Relaxed structures from a DFT study of Ruddlesden-Popper Ba2HfO4; (001) film at -2% biaxial strain

They can include metastable forms, forms that only their symmetry keeps from distorting, and reference structures, such as a clean host or a free molecule. Many lattices were held, and may come from another functional. Learned potentials proposed many of the starting structures, and made any amorphous part.

A crystal, started in the Ruddlesden–Popper n = 1 structure (Ba2HfO4), relaxed in PBEsol while clamped as a (001) film:
{"group": "I4/mmm", "cell": {"a": 4.066, "c": 13.525}, "sites": [["Ba", "4e", 0, 0, 0.1484], ["Hf", "2b", 0, 0, 0.5], ["O", "4c", 0, 0.5, 0], ["O", "4e", 0, 0, 0.3433]]}

A crystal, started in the Ruddlesden–Popper n = 1 structure (Ba2HfO4), relaxed in r2SCAN+rVV10 while clamped as a (001) film:
{"group": "I4/mmm", "cell": {"a": 4.069, "c": 13.622}, "sites": [["Ba", "4e", 0, 0, 0.1487], ["Hf", "2b", 0, 0, 0.5], ["O", "4c", 0, 0.5, 0], ["O", "4e", 0, 0, 0.3442]]}

A crystal, started in the Ruddlesden–Popper n = 1 structure (Ba2HfO4), relaxed in LDA while clamped as a (001) film:
{"group": "I4/mmm", "cell": {"a": 4.033, "c": 13.405}, "sites": [["Ba", "4e", 0, 0, 0.1484], ["Hf", "2b", 0, 0, 0.5], ["O", "4c", 0, 0.5, 0], ["O", "4e", 0, 0, 0.343]]}
